Relaxed structures from a DFT study of the reaction O-H* + SiCl4 → O-SiCl3* + HCl (first ligand exchange) on hydroxylated anatase TiO2(001), with 4.7 terminal OH per nm²

They can include metastable forms and reference structures, such as a clean host or a free molecule. Learned potentials proposed many of the starting structures, and made any amorphous part.

A slab (Cl4H12O78SiTi36), relaxed in r2SCAN+rVV10 with the first 63 atoms held:
131
Lattice="11.3252 0 0 0 11.3252 0 0 0 30" pbc="T T F"
H 8.209 0.358 6
H 1.219 0.565 6.51
H 5.074 3.08 6.616
O 7.602 0.597 6.709
H 11.316 2.146 6.725
O 0.296 0.587 6.818
O 3.492 0.589 6.821
H 3.692 1.567 6.768
H 7.426 2.144 6.76
O 11.254 3.138 6.787
O 4.137 3.077 6.883
O 7.269 3.125 6.881
O 0.017 5.879 7.621
O 3.733 5.895 7.627
O 7.56 5.909 7.598
O 11.28 9.149 7.622
O 3.805 9.166 7.598
O 7.571 9.197 7.658
Ti 11.31 4.165 8.206
Ti 3.755 10.856 8.22
Ti 7.536 10.867 8.233
Ti 3.772 4.221 8.28
Ti 7.527 4.213 8.252
Ti 11.322 10.812 8.269
Ti -0.001 7.499 8.414
Ti 3.772 7.538 8.405
Ti 7.549 7.511 8.417
O 5.666 11.151 8.643
O 1.909 3.917 8.657
O 9.411 4.004 8.693
O 9.453 11.131 8.65
O 5.644 4.198 8.778
O 5.663 7.532 8.775
O 9.434 7.519 8.785
O 1.884 7.566 8.78
O 1.871 10.9 8.752
O 3.765 3.738 10.233
O 7.541 3.722 10.218
O 11.323 3.737 10.187
O 7.551 11.246 10.197
O 11.315 11.25 10.237
O 3.781 11.277 10.204
O 3.774 7.502 10.328
O 7.546 7.479 10.333
O 11.324 7.494 10.337
Ti 1.874 3.714 10.639
Ti 9.431 3.734 10.633
Ti 5.655 11.305 10.639
Ti 9.438 11.298 10.65
Ti 5.659 3.75 10.664
Ti 1.887 7.501 10.727
Ti 5.658 7.518 10.728
Ti 9.437 7.509 10.728
Ti 1.89 11.271 10.658
O 1.876 1.839 11.058
O 5.665 1.846 11.059
O 9.434 1.844 11.06
O 1.883 5.615 11.093
O 5.657 5.631 11.125
O 9.435 5.617 11.103
O 1.894 9.389 11.119
O 5.66 9.404 11.093
O 9.427 9.398 11.096
O 5.645 11.287 12.607
O 9.44 11.294 12.635
O 1.87 3.721 12.672
O 5.667 3.722 12.694
O 9.432 3.723 12.681
O 1.885 7.511 12.672
O 5.656 7.517 12.697
O 9.43 7.509 12.687
O 1.886 11.294 12.656
Ti 1.884 9.413 13.038
Ti 5.654 9.409 13.029
Ti 9.429 9.414 13.028
Ti 5.65 1.83 13.083
Ti 1.886 1.86 13.106
Ti 9.432 1.864 13.095
Ti 1.879 5.611 13.098
Ti 5.667 5.589 13.125
Ti 9.433 5.601 13.127
O 3.768 9.41 13.434
O 7.542 9.408 13.419
O 11.321 9.384 13.425
O 3.764 1.842 13.536
O 7.555 1.81 13.506
O 11.319 1.808 13.548
O 3.775 5.614 13.531
O 11.321 5.597 13.543
O 7.54 5.618 13.574
O 5.671 1.45 14.981
O 1.892 6.025 14.997
O 1.878 9.429 14.993
O 9.432 9.429 14.973
O 5.657 9.467 14.977
O 1.884 1.704 15.092
O 9.417 1.692 15.09
O 5.631 5.796 15.112
O 9.45 5.871 15.068
Ti 7.542 9.401 15.341
Ti 11.317 9.404 15.34
Ti 3.77 9.431 15.355
Ti 0.009 1.429 15.515
Ti 3.792 1.419 15.522
Ti 7.547 1.381 15.47
Ti 0.007 6.092 15.514
Ti 3.769 6.099 15.483
Ti 7.555 6.06 15.556
O 3.801 7.779 16.117
O 7.528 7.777 16.128
O 11.302 7.796 16.146
O 7.58 11.049 16.135
O 11.297 11.09 16.108
O 3.738 11.06 16.162
O 4.069 2.486 16.913
O 7.224 2.507 16.894
O 0.222 5.035 16.916
O 3.436 4.973 16.908
O 11.294 2.493 17.022
H 3.866 3.465 16.98
H 0.096 4.047 17.015
H 7.554 4.068 17.043
O 7.607 5.059 16.995
H 6.293 2.494 17.182
H 2.506 4.98 17.195
H 10.746 2.206 17.766
Cl 9.352 0.41 18.919
Cl 9.127 3.616 19.596
Cl 6.471 1.653 20.004
Si 8.481 1.78 20.144
Cl 9.041 1.403 22.049

A slab (Cl4H12O78SiTi36), relaxed in r2SCAN+rVV10 with the first 63 atoms held:
131
Lattice="11.3252 0 0 0 11.3252 0 0 0 30" pbc="T T F"
H 8.209 0.358 6
H 1.219 0.565 6.51
H 5.074 3.08 6.616
O 7.602 0.597 6.709
H 11.316 2.146 6.725
O 0.296 0.587 6.818
O 3.492 0.589 6.821
H 3.692 1.567 6.768
H 7.426 2.144 6.76
O 11.254 3.138 6.787
O 4.137 3.077 6.883
O 7.269 3.125 6.881
O 0.017 5.879 7.621
O 3.733 5.895 7.627
O 7.56 5.909 7.598
O 11.28 9.149 7.622
O 3.805 9.166 7.598
O 7.571 9.197 7.658
Ti 11.31 4.165 8.206
Ti 3.755 10.856 8.22
Ti 7.536 10.867 8.233
Ti 3.772 4.221 8.28
Ti 7.527 4.213 8.252
Ti 11.322 10.812 8.269
Ti -0.001 7.499 8.414
Ti 3.772 7.538 8.405
Ti 7.549 7.511 8.417
O 5.666 11.151 8.643
O 1.909 3.917 8.657
O 9.411 4.004 8.693
O 9.453 11.131 8.65
O 5.644 4.198 8.778
O 5.663 7.532 8.775
O 9.434 7.519 8.785
O 1.884 7.566 8.78
O 1.871 10.9 8.752
O 3.765 3.738 10.233
O 7.541 3.722 10.218
O 11.323 3.737 10.187
O 7.551 11.246 10.197
O 11.315 11.25 10.237
O 3.781 11.277 10.204
O 3.774 7.502 10.328
O 7.546 7.479 10.333
O 11.324 7.494 10.337
Ti 1.874 3.714 10.639
Ti 9.431 3.734 10.633
Ti 5.655 11.305 10.639
Ti 9.438 11.298 10.65
Ti 5.659 3.75 10.664
Ti 1.887 7.501 10.727
Ti 5.658 7.518 10.728
Ti 9.437 7.509 10.728
Ti 1.89 11.271 10.658
O 1.876 1.839 11.058
O 5.665 1.846 11.059
O 9.434 1.844 11.06
O 1.883 5.615 11.093
O 5.657 5.631 11.125
O 9.435 5.617 11.103
O 1.894 9.389 11.119
O 5.66 9.404 11.093
O 9.427 9.398 11.096
O 5.65 11.298 12.625
O 9.436 11.284 12.61
O 1.884 3.728 12.672
O 5.657 3.731 12.691
O 9.428 3.726 12.685
O 1.878 7.509 12.677
O 5.663 7.521 12.696
O 9.428 7.508 12.693
O 1.892 11.293 12.655
Ti 1.884 9.415 13.039
Ti 5.656 9.418 13.029
Ti 9.434 9.406 13.028
Ti 5.654 1.844 13.107
Ti 9.434 1.837 13.08
Ti 1.892 1.86 13.102
Ti 1.876 5.611 13.104
Ti 5.653 5.595 13.115
Ti 9.434 5.584 13.124
O 3.772 9.427 13.429
O 11.321 9.416 13.429
O 7.546 9.452 13.425
O 0.005 1.831 13.507
O 7.55 1.847 13.518
O 3.775 5.636 13.535
O 3.767 1.844 13.552
O 7.536 5.645 13.566
O 11.312 5.613 13.554
O 9.45 1.426 14.975
O 5.675 1.569 15.037
O 1.891 5.963 15.021
O 1.884 9.363 14.989
O 5.662 9.405 14.979
O 9.432 9.402 14.979
O 1.861 1.666 15.082
O 5.64 5.762 15.12
O 9.425 5.791 15.103
Ti 3.772 9.413 15.349
Ti 7.547 9.417 15.341
Ti 11.321 9.383 15.351
Ti 0 1.368 15.465
Ti 3.782 1.419 15.541
Ti 7.561 1.383 15.482
Ti 0.003 6.062 15.536
Ti 3.768 6.082 15.505
Ti 7.539 6.058 15.53
O 7.551 7.729 16.101
O 3.803 7.754 16.124
O 0.023 11.028 16.133
O 3.752 11.036 16.142
O 11.287 7.755 16.153
O 7.542 11.018 16.16
O 7.754 2.496 16.836
O 11.019 2.516 16.872
O 3.848 2.452 16.953
H 3.795 3.444 17.034
H 7.599 3.479 16.961
H 0.065 4.043 16.997
O 0.202 5.033 16.971
O 3.476 4.998 16.968
O 7.505 5.019 17.058
H 10.108 2.488 17.212
H 2.564 5.028 17.301
H 7.922 5.301 17.88
Cl 8.964 0.526 19.25
Cl 9.323 3.786 19.605
Cl 6.281 2.448 19.716
Si 8.221 2.162 20.174
Cl 8.42 1.944 22.174

A slab (Cl4H12O78SiTi36), relaxed in r2SCAN+rVV10 with the first 63 atoms held:
131
Lattice="11.3252 0 0 0 11.3252 0 0 0 30" pbc="T T F"
H 8.209 0.358 6
H 1.219 0.565 6.51
H 5.074 3.08 6.616
O 7.602 0.597 6.709
H 11.316 2.146 6.725
O 0.296 0.587 6.818
O 3.492 0.589 6.821
H 3.692 1.567 6.768
H 7.426 2.144 6.76
O 11.254 3.138 6.787
O 4.137 3.077 6.883
O 7.269 3.125 6.881
O 0.017 5.879 7.621
O 3.733 5.895 7.627
O 7.56 5.909 7.598
O 11.28 9.149 7.622
O 3.805 9.166 7.598
O 7.571 9.197 7.658
Ti 11.31 4.165 8.206
Ti 3.755 10.856 8.22
Ti 7.536 10.867 8.233
Ti 3.772 4.221 8.28
Ti 7.527 4.213 8.252
Ti 11.322 10.812 8.269
Ti -0.001 7.499 8.414
Ti 3.772 7.538 8.405
Ti 7.549 7.511 8.417
O 5.666 11.151 8.643
O 1.909 3.917 8.657
O 9.411 4.004 8.693
O 9.453 11.131 8.65
O 5.644 4.198 8.778
O 5.663 7.532 8.775
O 9.434 7.519 8.785
O 1.884 7.566 8.78
O 1.871 10.9 8.752
O 3.765 3.738 10.233
O 7.541 3.722 10.218
O 11.323 3.737 10.187
O 7.551 11.246 10.197
O 11.315 11.25 10.237
O 3.781 11.277 10.204
O 3.774 7.502 10.328
O 7.546 7.479 10.333
O 11.324 7.494 10.337
Ti 1.874 3.714 10.639
Ti 9.431 3.734 10.633
Ti 5.655 11.305 10.639
Ti 9.438 11.298 10.65
Ti 5.659 3.75 10.664
Ti 1.887 7.501 10.727
Ti 5.658 7.518 10.728
Ti 9.437 7.509 10.728
Ti 1.89 11.271 10.658
O 1.876 1.839 11.058
O 5.665 1.846 11.059
O 9.434 1.844 11.06
O 1.883 5.615 11.093
O 5.657 5.631 11.125
O 9.435 5.617 11.103
O 1.894 9.389 11.119
O 5.66 9.404 11.093
O 9.427 9.398 11.096
O 5.65 11.296 12.627
O 9.423 11.285 12.62
O 1.883 3.721 12.671
O 5.659 3.725 12.691
O 9.425 3.721 12.684
O 1.88 7.512 12.668
O 5.652 7.517 12.695
O 9.438 7.505 12.692
O 1.893 11.294 12.656
Ti 1.883 9.415 13.039
Ti 5.65 9.416 13.029
Ti 9.431 9.408 13.028
Ti 5.651 1.848 13.102
Ti 9.421 1.848 13.078
Ti 1.894 1.864 13.101
Ti 1.88 5.615 13.097
Ti 5.658 5.599 13.126
Ti 9.44 5.591 13.131
O 3.768 9.407 13.432
O 7.543 9.383 13.421
O 11.318 9.397 13.428
O 7.54 1.807 13.51
O 11.321 1.801 13.51
O -0.001 5.589 13.548
O 3.772 5.611 13.532
O 3.768 1.821 13.557
O 7.542 5.615 13.578
O 9.419 1.564 15.01
O 1.894 6.07 14.986
O 1.882 9.417 14.99
O 5.658 9.464 14.976
O 9.425 9.463 14.979
O 5.684 1.632 15.06
O 1.861 1.746 15.097
O 5.626 5.823 15.103
O 9.455 5.838 15.083
Ti 7.541 9.385 15.335
Ti 11.317 9.421 15.345
Ti 3.767 9.442 15.354
Ti 0.004 1.433 15.465
Ti 7.553 1.373 15.487
Ti 7.551 6.042 15.546
Ti 0.016 6.104 15.522
Ti 3.765 6.12 15.491
Ti 3.78 1.455 15.555
O 3.808 7.799 16.131
O 7.538 7.766 16.119
O 11.286 7.803 16.148
O 0.018 11.092 16.097
O 3.751 11.079 16.148
O 7.524 11.057 16.134
O 10.993 2.58 16.88
O 3.409 5.01 16.912
O 0.304 5.061 16.931
O 7.741 2.426 17.017
O 3.864 2.471 16.986
H 3.775 3.462 17.048
H 0.103 4.083 16.991
O 7.559 5.009 16.963
H 7.608 4.022 17.053
H 10.061 2.602 17.152
H 2.471 5.025 17.181
H 7.377 2.068 17.836
Cl 9.616 0.114 18.927
Cl 1.547 0.767 19.076
Si 11.09 1.034 19.983
Cl 10.653 3.007 20.124
Cl 11.151 0.235 21.839

A slab (Cl4H12O78SiTi36), relaxed in r2SCAN+rVV10 with the first 63 atoms held:
131
Lattice="11.3252 0 0 0 11.3252 0 0 0 30" pbc="T T F"
H 8.209 0.358 6
H 1.219 0.565 6.51
H 5.074 3.08 6.616
O 7.602 0.597 6.709
H 11.316 2.146 6.725
O 0.296 0.587 6.818
O 3.492 0.589 6.821
H 3.692 1.567 6.768
H 7.426 2.144 6.76
O 11.254 3.138 6.788
O 4.137 3.077 6.883
O 7.269 3.125 6.881
O 0.017 5.879 7.621
O 3.733 5.895 7.627
O 7.56 5.909 7.598
O 11.28 9.149 7.622
O 3.805 9.166 7.598
O 7.571 9.197 7.658
Ti 11.31 4.165 8.206
Ti 3.755 10.856 8.22
Ti 7.536 10.867 8.233
Ti 3.772 4.221 8.28
Ti 7.527 4.213 8.252
Ti 11.322 10.812 8.269
Ti -0.001 7.499 8.414
Ti 3.772 7.538 8.405
Ti 7.549 7.511 8.417
O 9.453 11.131 8.65
O 5.666 11.151 8.643
O 1.91 3.917 8.657
O 9.411 4.004 8.693
O 5.644 4.198 8.778
O 5.663 7.532 8.775
O 9.434 7.519 8.785
O 1.884 7.566 8.78
O 1.871 10.9 8.752
O 3.765 3.738 10.233
O 7.541 3.722 10.218
O 11.323 3.737 10.187
O 7.551 11.246 10.197
O 11.315 11.25 10.237
O 3.781 11.277 10.204
O 3.774 7.502 10.328
O 7.546 7.479 10.333
O 11.324 7.494 10.337
Ti 1.874 3.714 10.639
Ti 9.431 3.734 10.633
Ti 5.655 11.305 10.639
Ti 9.438 11.298 10.65
Ti 5.659 3.75 10.664
Ti 1.887 7.501 10.727
Ti 5.658 7.518 10.728
Ti 9.437 7.51 10.728
Ti 1.89 11.271 10.658
O 1.876 1.839 11.058
O 5.665 1.846 11.06
O 9.434 1.844 11.06
O 1.883 5.615 11.093
O 5.657 5.632 11.125
O 9.435 5.617 11.103
O 1.894 9.389 11.119
O 5.66 9.404 11.093
O 9.427 9.398 11.096
O 5.643 11.286 12.605
O 9.439 11.295 12.638
O 1.874 3.72 12.671
O 5.667 3.722 12.694
O 9.428 3.724 12.679
O 1.884 7.511 12.673
O 5.66 7.518 12.699
O 9.427 7.508 12.687
O 1.884 11.294 12.655
Ti 1.883 9.412 13.04
Ti 5.654 9.409 13.032
Ti 9.426 9.414 13.028
Ti 5.651 1.828 13.082
Ti 1.886 1.859 13.105
Ti 9.429 1.866 13.096
Ti 1.882 5.609 13.096
Ti 5.668 5.589 13.125
Ti 9.433 5.602 13.127
O 3.768 9.411 13.438
O 7.541 9.414 13.425
O 11.319 9.386 13.427
O 3.763 1.842 13.533
O 7.551 1.811 13.508
O 11.315 1.812 13.546
O 3.779 5.618 13.528
O 11.322 5.594 13.538
O 7.541 5.618 13.576
O 5.667 1.43 14.975
O 1.897 6.013 14.993
O 1.876 9.44 14.995
O 9.43 9.417 14.973
O 5.657 9.473 14.983
O 1.882 1.705 15.089
O 9.411 1.715 15.094
O 5.632 5.79 15.116
O 9.452 5.869 15.068
Ti 7.542 9.405 15.348
Ti 11.314 9.404 15.34
Ti 3.769 9.435 15.357
Ti 0.002 1.439 15.512
Ti 3.788 1.418 15.517
Ti 7.541 1.39 15.476
Ti 0.012 6.082 15.508
Ti 3.772 6.099 15.483
Ti 7.557 6.057 15.56
O 3.797 7.78 16.115
O 7.526 7.775 16.129
O 11.321 7.786 16.129
O 7.592 11.056 16.139
O 11.28 11.099 16.093
O 3.733 11.062 16.169
O 4.083 2.499 16.895
O 7.174 2.515 16.888
O 0.234 5.031 16.914
O 3.432 4.976 16.911
O 11.31 2.489 17.032
H 3.863 3.475 16.969
H 0.106 4.046 17.024
H 7.536 4.067 17.049
O 7.617 5.057 17
H 6.23 2.518 17.136
H 2.5 4.984 17.19
H 10.797 2.173 17.789
Cl 9.526 9.074 18.535
Cl 9.146 0.983 19.07
Cl 0.828 10.949 19.306
Si 10.182 10.644 19.624
Cl 9.85 10.294 21.583

A slab (H12O78Ti36), relaxed in r2SCAN+rVV10 with the first 63 atoms held:
126
Lattice="11.3252 0 0 0 11.3252 0 0 0 30" pbc="T T F"
H 8.209 0.358 6
H 1.219 0.565 6.51
H 5.074 3.08 6.616
O 7.602 0.597 6.709
H 11.316 2.146 6.725
O 0.296 0.587 6.818
O 3.492 0.589 6.821
H 3.692 1.567 6.768
H 7.426 2.144 6.76
O 11.254 3.138 6.788
O 4.137 3.077 6.883
O 7.269 3.125 6.881
O 0.017 5.879 7.621
O 3.733 5.895 7.627
O 7.56 5.909 7.598
O 11.28 9.149 7.622
O 3.805 9.166 7.598
O 7.571 9.197 7.658
Ti 11.31 4.165 8.206
Ti 3.755 10.856 8.22
Ti 7.536 10.867 8.233
Ti 3.772 4.221 8.28
Ti 7.527 4.213 8.252
Ti 11.322 10.812 8.269
Ti -0.001 7.499 8.414
Ti 3.772 7.538 8.405
Ti 7.549 7.511 8.417
O 9.453 11.131 8.65
O 5.666 11.151 8.643
O 1.91 3.917 8.657
O 9.411 4.004 8.693
O 5.644 4.198 8.778
O 5.663 7.532 8.775
O 9.434 7.519 8.785
O 1.884 7.566 8.78
O 1.871 10.9 8.752
O 3.765 3.738 10.233
O 7.541 3.722 10.218
O 11.323 3.737 10.187
O 7.551 11.246 10.197
O 11.315 11.25 10.237
O 3.781 11.277 10.204
O 3.774 7.502 10.328
O 7.546 7.479 10.333
O 11.324 7.494 10.337
Ti 1.874 3.714 10.639
Ti 9.431 3.734 10.633
Ti 5.655 11.305 10.639
Ti 9.438 11.298 10.65
Ti 5.659 3.75 10.664
Ti 1.887 7.501 10.727
Ti 5.658 7.518 10.728
Ti 9.437 7.51 10.728
Ti 1.89 11.271 10.658
O 1.876 1.839 11.058
O 5.665 1.846 11.06
O 9.434 1.844 11.06
O 1.883 5.615 11.093
O 5.657 5.632 11.125
O 9.435 5.617 11.103
O 1.894 9.389 11.119
O 5.66 9.404 11.093
O 9.427 9.398 11.096
O 1.889 11.292 12.647
O 5.655 11.303 12.636
O 9.432 11.281 12.607
O 1.88 3.724 12.671
O 5.654 3.738 12.693
O 9.436 3.725 12.682
O 1.88 7.502 12.695
O 5.668 7.529 12.677
O 9.436 7.505 12.695
Ti 1.887 9.407 13.039
Ti 5.662 9.427 13.029
Ti 9.432 9.404 13.029
Ti 1.879 1.842 13.112
Ti 9.433 1.832 13.078
Ti 5.65 1.865 13.107
Ti 1.889 5.586 13.107
Ti 5.666 5.621 13.112
Ti 9.43 5.579 13.119
O 3.774 9.431 13.425
O 7.549 9.426 13.429
O 11.321 9.438 13.428
O 7.54 1.835 13.508
O 11.316 1.852 13.523
O 3.766 5.641 13.526
O 3.772 1.841 13.555
O 0 5.643 13.556
O 7.556 5.622 13.564
O 9.419 1.393 14.962
O 5.644 5.969 15.031
O 1.885 9.404 14.985
O 5.66 9.376 14.978
O 9.437 9.398 14.983
O 1.859 1.595 15.051
O 5.684 1.674 15.083
O 9.445 5.743 15.119
O 1.901 5.768 15.104
Ti 3.776 9.425 15.345
Ti 11.323 9.406 15.342
Ti 7.547 9.385 15.351
Ti 3.759 1.431 15.539
Ti 7.548 1.371 15.468
Ti 11.299 1.377 15.495
Ti 11.309 6.04 15.518
Ti 3.768 6.099 15.491
Ti 7.534 6.053 15.548
O 0.017 7.716 16.086
O 3.74 7.765 16.121
O 7.576 7.752 16.146
O 3.789 11.048 16.138
O 7.511 11.029 16.133
O 0.009 11.013 16.158
O 3.707 2.469 16.948
O 7.921 2.521 16.855
O 11.03 2.472 16.859
H 3.749 3.462 17.023
H 11.193 3.453 16.985
H 7.488 4.04 17.011
O 0.071 4.99 17.046
O 4.002 5.025 16.979
O 7.315 5.023 16.972
H 8.859 2.515 17.118
H 4.897 5.079 17.353
H 0.753 5.187 17.699

A slab (Cl3H11O78SiTi36), relaxed in r2SCAN+rVV10 with the first 63 atoms held:
129
Lattice="11.3252 0 0 0 11.3252 0 0 0 30" pbc="T T F"
H 8.209 0.358 6
H 1.219 0.565 6.51
H 5.074 3.08 6.616
O 7.602 0.597 6.709
H 11.316 2.146 6.725
O 0.296 0.587 6.818
O 3.492 0.589 6.821
H 3.692 1.567 6.768
H 7.426 2.144 6.76
O 11.254 3.138 6.787
O 4.137 3.077 6.883
O 7.269 3.125 6.881
O 0.017 5.879 7.621
O 3.733 5.895 7.627
O 7.56 5.909 7.598
O 11.28 9.149 7.622
O 3.805 9.166 7.598
O 7.571 9.197 7.658
Ti 11.31 4.165 8.206
Ti 3.755 10.856 8.22
Ti 7.536 10.867 8.233
Ti 3.772 4.221 8.28
Ti 7.527 4.213 8.252
Ti 11.322 10.812 8.269
Ti -0.001 7.499 8.414
Ti 3.772 7.538 8.405
Ti 7.549 7.511 8.417
O 5.666 11.151 8.643
O 1.909 3.917 8.657
O 9.411 4.004 8.693
O 9.453 11.131 8.65
O 5.644 4.198 8.778
O 5.663 7.532 8.775
O 9.434 7.519 8.785
O 1.884 7.566 8.78
O 1.871 10.9 8.752
O 3.765 3.738 10.233
O 7.541 3.722 10.218
O 11.323 3.737 10.187
O 7.551 11.246 10.197
O 11.315 11.25 10.237
O 3.781 11.277 10.204
O 3.774 7.502 10.328
O 7.546 7.479 10.333
O 11.324 7.494 10.337
Ti 1.874 3.714 10.639
Ti 9.431 3.734 10.633
Ti 5.655 11.305 10.639
Ti 9.438 11.298 10.65
Ti 5.659 3.75 10.664
Ti 1.887 7.501 10.727
Ti 5.658 7.518 10.728
Ti 9.437 7.509 10.728
Ti 1.89 11.271 10.658
O 1.876 1.839 11.058
O 5.665 1.846 11.059
O 9.434 1.844 11.06
O 1.883 5.615 11.093
O 5.657 5.631 11.125
O 9.435 5.617 11.103
O 1.894 9.389 11.119
O 5.66 9.404 11.093
O 9.427 9.398 11.096
O 5.65 11.287 12.606
O 9.441 11.295 12.64
O 1.869 3.72 12.671
O 5.668 3.72 12.695
O 9.432 3.725 12.678
O 1.897 7.51 12.671
O 5.657 7.518 12.699
O 9.421 7.508 12.685
O 1.882 11.293 12.658
Ti 1.891 9.413 13.038
Ti 5.658 9.408 13.031
Ti 9.427 9.417 13.028
Ti 5.653 1.826 13.086
Ti 1.885 1.862 13.106
Ti 9.426 1.87 13.095
Ti 1.887 5.612 13.096
Ti 5.668 5.586 13.126
Ti 9.427 5.605 13.123
O 3.772 9.416 13.435
O 7.544 9.41 13.423
O 11.322 9.362 13.42
O 3.762 1.838 13.533
O 7.557 1.809 13.515
O 11.315 1.801 13.543
O 3.777 5.611 13.531
O 11.322 5.602 13.535
O 7.54 5.616 13.573
O 5.669 1.439 14.978
O 1.895 6.022 14.994
O 1.881 9.416 14.991
O 9.435 9.426 14.973
O 5.66 9.48 14.981
O 1.876 1.738 15.096
O 9.422 1.758 15.103
O 5.632 5.793 15.113
O 9.45 5.869 15.063
Ti 7.544 9.411 15.348
Ti 11.319 9.384 15.328
Ti 3.773 9.437 15.357
Ti 3.787 1.427 15.519
Ti 7.546 1.404 15.491
Ti 11.322 1.443 15.505
Ti 0.006 6.073 15.495
Ti 3.771 6.101 15.486
Ti 7.554 6.06 15.561
O 11.313 11.101 16.039
O 3.807 7.781 16.114
O 7.528 7.782 16.123
O 11.305 7.775 16.132
O 7.599 11.065 16.133
O 3.726 11.067 16.157
O 4.082 2.505 16.896
O 7.164 2.524 16.894
O 0.217 4.978 16.874
O 3.437 4.983 16.916
H 3.87 3.481 16.976
H 0.044 4.027 17.048
O 7.616 5.061 16.997
O 11.299 2.349 17.148
H 7.535 4.071 17.063
H 6.227 2.517 17.164
H 2.513 4.992 17.218
Si 11.28 1.772 18.663
Cl 1.597 0.631 18.987
Cl 9.61 0.664 18.957
Cl 11.289 3.346 19.933

A slab (Cl3H11O78SiTi36), relaxed in r2SCAN+rVV10 with the first 63 atoms held:
129
Lattice="11.3252 0 0 0 11.3252 0 0 0 30" pbc="T T F"
H 8.209 0.358 6
H 1.219 0.565 6.51
H 5.074 3.08 6.616
O 7.602 0.597 6.709
H 11.316 2.146 6.725
O 0.296 0.587 6.818
O 3.492 0.589 6.821
H 3.692 1.567 6.768
H 7.426 2.144 6.76
O 11.254 3.138 6.787
O 4.137 3.077 6.883
O 7.269 3.125 6.881
O 0.017 5.879 7.621
O 3.733 5.895 7.627
O 7.56 5.909 7.598
O 11.28 9.149 7.622
O 3.805 9.166 7.598
O 7.571 9.197 7.658
Ti 11.31 4.165 8.206
Ti 3.755 10.856 8.22
Ti 7.536 10.867 8.233
Ti 3.772 4.221 8.28
Ti 7.527 4.213 8.252
Ti 11.322 10.812 8.269
Ti -0.001 7.499 8.414
Ti 3.772 7.538 8.405
Ti 7.549 7.511 8.417
O 5.666 11.151 8.643
O 1.909 3.917 8.657
O 9.411 4.004 8.693
O 9.453 11.131 8.65
O 5.644 4.198 8.778
O 5.663 7.532 8.775
O 9.434 7.519 8.785
O 1.884 7.566 8.78
O 1.871 10.9 8.752
O 3.765 3.738 10.233
O 7.541 3.722 10.218
O 11.323 3.737 10.187
O 7.551 11.246 10.197
O 11.315 11.25 10.237
O 3.781 11.277 10.204
O 3.774 7.502 10.328
O 7.546 7.479 10.333
O 11.324 7.494 10.337
Ti 1.874 3.714 10.639
Ti 9.431 3.734 10.633
Ti 5.655 11.305 10.639
Ti 9.438 11.298 10.65
Ti 5.659 3.75 10.664
Ti 1.887 7.501 10.727
Ti 5.658 7.518 10.728
Ti 9.437 7.509 10.728
Ti 1.89 11.271 10.658
O 1.876 1.839 11.058
O 5.665 1.846 11.059
O 9.434 1.844 11.06
O 1.883 5.615 11.093
O 5.657 5.631 11.125
O 9.435 5.617 11.103
O 1.894 9.389 11.119
O 5.66 9.404 11.093
O 9.427 9.398 11.096
O 5.65 11.287 12.605
O 9.441 11.295 12.64
O 1.866 3.72 12.672
O 5.667 3.72 12.695
O 9.436 3.724 12.679
O 1.9 7.509 12.671
O 5.657 7.518 12.699
O 9.418 7.509 12.684
O 1.883 11.294 12.659
Ti 1.892 9.413 13.037
Ti 5.659 9.408 13.031
Ti 9.426 9.416 13.027
Ti 5.653 1.826 13.085
Ti 1.883 1.861 13.109
Ti 9.429 1.869 13.097
Ti 1.888 5.611 13.097
Ti 5.667 5.587 13.126
Ti 9.425 5.605 13.123
O 3.773 9.417 13.435
O 7.543 9.411 13.424
O 11.322 9.362 13.416
O 3.761 1.838 13.534
O 7.558 1.811 13.513
O 3.777 5.608 13.532
O 11.322 5.609 13.534
O 11.315 1.798 13.551
O 7.539 5.613 13.573
O 5.67 1.433 14.976
O 1.895 6.016 14.997
O 1.881 9.415 14.988
O 9.436 9.425 14.971
O 5.66 9.484 14.983
O 1.876 1.744 15.101
O 9.422 1.756 15.104
O 5.632 5.795 15.112
O 9.448 5.879 15.058
Ti 7.544 9.411 15.348
Ti 11.319 9.389 15.322
Ti 3.773 9.437 15.356
Ti 3.788 1.426 15.517
Ti 7.545 1.401 15.487
Ti 11.322 1.446 15.518
Ti 0.004 6.089 15.489
Ti 3.771 6.098 15.49
Ti 7.553 6.061 15.561
O 11.317 11.101 16.036
O 3.805 7.78 16.113
O 7.526 7.782 16.123
O 11.308 7.784 16.135
O 7.607 11.064 16.136
O 3.718 11.067 16.157
O 4.091 2.499 16.896
O 7.172 2.519 16.893
O 0.194 4.996 16.874
O 3.457 4.981 16.925
H 3.878 3.475 16.982
H 0.036 4.031 16.956
O 7.619 5.06 16.995
O 11.285 2.362 17.148
H 7.551 4.071 17.066
H 6.235 2.512 17.167
H 2.548 4.989 17.267
Si 11.258 2.18 18.755
Cl 11.104 0.231 19.276
Cl 1.659 2.943 19.502
Cl 9.684 3.209 19.492
